Relaxed structures from a DFT study of HCOOH adsorbed on Ir(111) precovered with 11.6 F per nm²

They can include metastable forms and reference structures, such as a clean host or a free molecule. Learned potentials proposed many of the starting structures, and made any amorphous part.

A slab (CF12H2Ir96O2), relaxed in rev-vdW-DF2 with the first 64 atoms held:
113
Lattice="10.9144 0 0 -5.4572 9.4522 0 0 0 27.5" pbc="T T F"
Ir 1.364 0.788 6
Ir 4.093 0.788 6
Ir 6.822 0.788 6
Ir 9.55 0.788 6
Ir 0 3.151 6
Ir 2.729 3.151 6
Ir 5.457 3.151 6
Ir 8.186 3.151 6
Ir -1.364 5.514 6
Ir 1.364 5.514 6
Ir 4.093 5.514 6
Ir 6.822 5.514 6
Ir -2.729 7.877 6
Ir 0 7.877 6
Ir 2.729 7.877 6
Ir 5.457 7.877 6
Ir 0 0 8.228
Ir 2.729 0 8.228
Ir 5.457 0 8.228
Ir 8.186 0 8.228
Ir -1.364 2.363 8.228
Ir 1.364 2.363 8.228
Ir 4.093 2.363 8.228
Ir 6.822 2.363 8.228
Ir -2.729 4.726 8.228
Ir 0 4.726 8.228
Ir 2.729 4.726 8.228
Ir 5.457 4.726 8.228
Ir -4.093 7.089 8.228
Ir -1.364 7.089 8.228
Ir 1.364 7.089 8.228
Ir 4.093 7.089 8.228
Ir 0 1.575 10.456
Ir 2.729 1.575 10.456
Ir 5.457 1.575 10.456
Ir 8.186 1.575 10.456
Ir -1.364 3.938 10.456
Ir 1.364 3.938 10.456
Ir 4.093 3.938 10.456
Ir 6.822 3.938 10.456
Ir -2.729 6.301 10.456
Ir 0 6.301 10.456
Ir 2.729 6.301 10.456
Ir 5.457 6.301 10.456
Ir -4.093 8.665 10.456
Ir -1.364 8.665 10.456
Ir 1.364 8.665 10.456
Ir 4.093 8.665 10.456
Ir 1.364 0.788 12.684
Ir 4.093 0.788 12.684
Ir 6.822 0.788 12.684
Ir 9.55 0.788 12.684
Ir 0 3.151 12.684
Ir 2.729 3.151 12.684
Ir 5.457 3.151 12.684
Ir 8.186 3.151 12.684
Ir -1.364 5.514 12.684
Ir 1.364 5.514 12.684
Ir 4.093 5.514 12.684
Ir 6.822 5.514 12.684
Ir -2.729 7.877 12.684
Ir 0 7.877 12.684
Ir 2.729 7.877 12.684
Ir 5.457 7.877 12.684
Ir 1.368 7.086 14.846
Ir 5.45 0.016 14.9
Ir 8.214 0.012 14.913
Ir 4.102 2.359 14.949
Ir 0.002 4.697 14.914
Ir 2.738 4.698 14.912
Ir 5.463 4.723 14.949
Ir -1.383 7.086 14.901
Ir 4.122 7.095 14.913
Ir -1.359 2.358 14.954
Ir 1.367 2.355 14.953
Ir 6.829 2.361 14.95
Ir -2.725 4.719 14.95
Ir -4.086 7.086 14.951
Ir -2.726 9.449 14.953
Ir -5.444 9.451 14.958
Ir 0.045 6.32 17.026
Ir 2.686 6.326 17.029
Ir 1.373 8.615 17.023
Ir 5.468 1.537 17.096
Ir 8.183 1.547 17.099
Ir 0.009 1.57 17.106
Ir 2.744 1.569 17.094
Ir 6.825 3.931 17.097
Ir -1.342 3.952 17.098
Ir 1.372 3.975 17.099
Ir 4.081 3.954 17.092
Ir -2.695 6.301 17.094
Ir 5.437 6.304 17.093
Ir -1.316 8.64 17.119
Ir 4.067 8.639 17.102
Ir -4.07 8.656 17.105
F 5.469 1.494 19.015
F 8.17 1.52 19
F 0.006 1.568 19.001
F 2.702 1.642 19.047
F 6.824 3.925 18.99
F -1.325 3.976 19
F 4.076 3.975 18.993
F 1.373 4.072 19.012
F -2.7 6.28 19.007
F 5.416 6.302 18.993
F 4.002 8.596 19.014
F -4.049 8.655 19.015
O -0.892 8.247 19.143
H 3.125 0.616 20.026
C -1.233 8.508 20.327
O -1.982 9.445 20.757
H -0.821 7.851 21.107

A slab (CF12H2Ir96O2), relaxed in rev-vdW-DF2 with the first 64 atoms held:
113
Lattice="10.9144 0 0 -5.4572 9.4522 0 0 0 27.5" pbc="T T F"
Ir 1.364 0.788 6
Ir 4.093 0.788 6
Ir 6.822 0.788 6
Ir 9.55 0.788 6
Ir 0 3.151 6
Ir 2.729 3.151 6
Ir 5.457 3.151 6
Ir 8.186 3.151 6
Ir -1.364 5.514 6
Ir 1.364 5.514 6
Ir 4.093 5.514 6
Ir 6.822 5.514 6
Ir -2.729 7.877 6
Ir 0 7.877 6
Ir 2.729 7.877 6
Ir 5.457 7.877 6
Ir 0 0 8.228
Ir 2.729 0 8.228
Ir 5.457 0 8.228
Ir 8.186 0 8.228
Ir -1.364 2.363 8.228
Ir 1.364 2.363 8.228
Ir 4.093 2.363 8.228
Ir 6.822 2.363 8.228
Ir -2.729 4.726 8.228
Ir 0 4.726 8.228
Ir 2.729 4.726 8.228
Ir 5.457 4.726 8.228
Ir -4.093 7.089 8.228
Ir -1.364 7.089 8.228
Ir 1.364 7.089 8.228
Ir 4.093 7.089 8.228
Ir 0 1.575 10.456
Ir 2.729 1.575 10.456
Ir 5.457 1.575 10.456
Ir 8.186 1.575 10.456
Ir -1.364 3.938 10.456
Ir 1.364 3.938 10.456
Ir 4.093 3.938 10.456
Ir 6.822 3.938 10.456
Ir -2.729 6.301 10.456
Ir 0 6.301 10.456
Ir 2.729 6.301 10.456
Ir 5.457 6.301 10.456
Ir -4.093 8.665 10.456
Ir -1.364 8.665 10.456
Ir 1.364 8.665 10.456
Ir 4.093 8.665 10.456
Ir 1.364 0.788 12.684
Ir 4.093 0.788 12.684
Ir 6.822 0.788 12.684
Ir 9.55 0.788 12.684
Ir 0 3.151 12.684
Ir 2.729 3.151 12.684
Ir 5.457 3.151 12.684
Ir 8.186 3.151 12.684
Ir -1.364 5.514 12.684
Ir 1.364 5.514 12.684
Ir 4.093 5.514 12.684
Ir 6.822 5.514 12.684
Ir -2.729 7.877 12.684
Ir 0 7.877 12.684
Ir 2.729 7.877 12.684
Ir 5.457 7.877 12.684
Ir 1.37 7.09 14.848
Ir 5.449 0.019 14.902
Ir 8.209 0.013 14.918
Ir 4.103 2.359 14.944
Ir -0.01 4.705 14.88
Ir 2.755 4.707 14.876
Ir -1.377 7.087 14.912
Ir -1.363 2.361 14.954
Ir 1.363 2.363 14.956
Ir 6.831 2.364 14.952
Ir 5.47 4.723 14.951
Ir 8.181 4.721 14.95
Ir -4.094 7.091 14.953
Ir 4.095 7.086 14.953
Ir -5.45 9.45 14.959
Ir -2.731 9.451 14.95
Ir 1.381 3.962 17.049
Ir 0.006 6.324 17.003
Ir 1.366 8.629 17.024
Ir 5.465 1.543 17.097
Ir 0.011 1.585 17.108
Ir 2.735 1.582 17.094
Ir 8.186 1.555 17.102
Ir 4.086 3.944 17.082
Ir 6.832 3.934 17.103
Ir -1.325 3.957 17.095
Ir -2.702 6.303 17.097
Ir 2.699 6.305 17.051
Ir 5.445 6.303 17.102
Ir 4.065 8.647 17.105
Ir -4.074 8.664 17.106
Ir -1.326 8.652 17.121
F 1.649 5.332 18.744
F 5.467 1.502 19.018
F 8.175 1.534 19.003
F 0.017 1.6 19.009
F 6.836 3.927 18.996
F -1.22 4.024 19.004
F 4.045 3.974 18.989
F -2.695 6.286 19.01
F 5.424 6.299 19.002
F 3.994 8.604 19.015
F -4.052 8.665 19.017
F 2.683 1.679 19.055
O -0.887 8.266 19.14
H 3.12 0.637 20.016
C -1.222 8.538 20.323
O 3.478 0.018 20.748
H -0.797 7.894 21.108

A slab (CF12H2Ir96O2), relaxed in rev-vdW-DF2 with the first 64 atoms held:
113
Lattice="10.9144 0 0 -5.4572 9.4522 0 0 0 27.5" pbc="T T F"
Ir 1.364 0.788 6
Ir 4.093 0.788 6
Ir 6.822 0.788 6
Ir 9.55 0.788 6
Ir 0 3.151 6
Ir 2.729 3.151 6
Ir 5.457 3.151 6
Ir 8.186 3.151 6
Ir -1.364 5.514 6
Ir 1.364 5.514 6
Ir 4.093 5.514 6
Ir 6.822 5.514 6
Ir -2.729 7.877 6
Ir 0 7.877 6
Ir 2.729 7.877 6
Ir 5.457 7.877 6
Ir 0 0 8.228
Ir 2.729 0 8.228
Ir 5.457 0 8.228
Ir 8.186 0 8.228
Ir -1.364 2.363 8.228
Ir 1.364 2.363 8.228
Ir 4.093 2.363 8.228
Ir 6.822 2.363 8.228
Ir -2.729 4.726 8.228
Ir 0 4.726 8.228
Ir 2.729 4.726 8.228
Ir 5.457 4.726 8.228
Ir -4.093 7.089 8.228
Ir -1.364 7.089 8.228
Ir 1.364 7.089 8.228
Ir 4.093 7.089 8.228
Ir 0 1.575 10.456
Ir 2.729 1.575 10.456
Ir 5.457 1.575 10.456
Ir 8.186 1.575 10.456
Ir -1.364 3.938 10.456
Ir 1.364 3.938 10.456
Ir 4.093 3.938 10.456
Ir 6.822 3.938 10.456
Ir -2.729 6.301 10.456
Ir 0 6.301 10.456
Ir 2.729 6.301 10.456
Ir 5.457 6.301 10.456
Ir -4.093 8.665 10.456
Ir -1.364 8.665 10.456
Ir 1.364 8.665 10.456
Ir 4.093 8.665 10.456
Ir 1.364 0.788 12.684
Ir 4.093 0.788 12.684
Ir 6.822 0.788 12.684
Ir 9.55 0.788 12.684
Ir 0 3.151 12.684
Ir 2.729 3.151 12.684
Ir 5.457 3.151 12.684
Ir 8.186 3.151 12.684
Ir -1.364 5.514 12.684
Ir 1.364 5.514 12.684
Ir 4.093 5.514 12.684
Ir 6.822 5.514 12.684
Ir -2.729 7.877 12.684
Ir 0 7.877 12.684
Ir 2.729 7.877 12.684
Ir 5.457 7.877 12.684
Ir 5.462 0.005 14.944
Ir 9.545 2.336 14.918
Ir 1.361 2.366 14.945
Ir 4.105 2.352 14.945
Ir 0.002 4.72 14.851
Ir 2.758 4.713 14.875
Ir 5.463 4.722 14.948
Ir 8.163 4.727 14.914
Ir -1.378 7.09 14.915
Ir 1.375 7.11 14.879
Ir 2.726 0 14.952
Ir 6.827 2.357 14.951
Ir 4.098 7.087 14.96
Ir 6.818 7.092 14.953
Ir -5.451 9.447 14.958
Ir 2.733 9.45 14.951
Ir -1.328 3.955 17.034
Ir -0.019 6.285 17.008
Ir 2.708 6.274 17.047
Ir -0.001 1.609 17.101
Ir 2.72 1.591 17.089
Ir 5.455 1.558 17.1
Ir 8.201 1.583 17.1
Ir 4.082 3.94 17.081
Ir 6.847 3.932 17.096
Ir 1.348 3.958 17.05
Ir -2.699 6.269 17.093
Ir 5.453 6.295 17.105
Ir -1.362 8.648 17.123
Ir 1.372 8.623 17.089
Ir 4.094 8.649 17.108
Ir -4.078 8.662 17.109
F 1.68 5.371 18.746
F 5.447 1.535 19.012
F 8.21 1.596 19.001
F -0.011 1.683 19.014
F 2.644 1.73 19.046
F 6.858 3.919 18.996
F 4.049 3.974 18.988
F -2.658 6.175 19.015
F 5.436 6.288 19.003
F 1.43 8.521 19.005
F 4.095 8.629 19.006
F -4.05 8.667 19.021
O -1.147 8.288 19.134
H 3.166 0.807 20.071
C -1.331 8.616 20.33
O 3.526 0.189 20.799
H -0.924 7.931 21.088
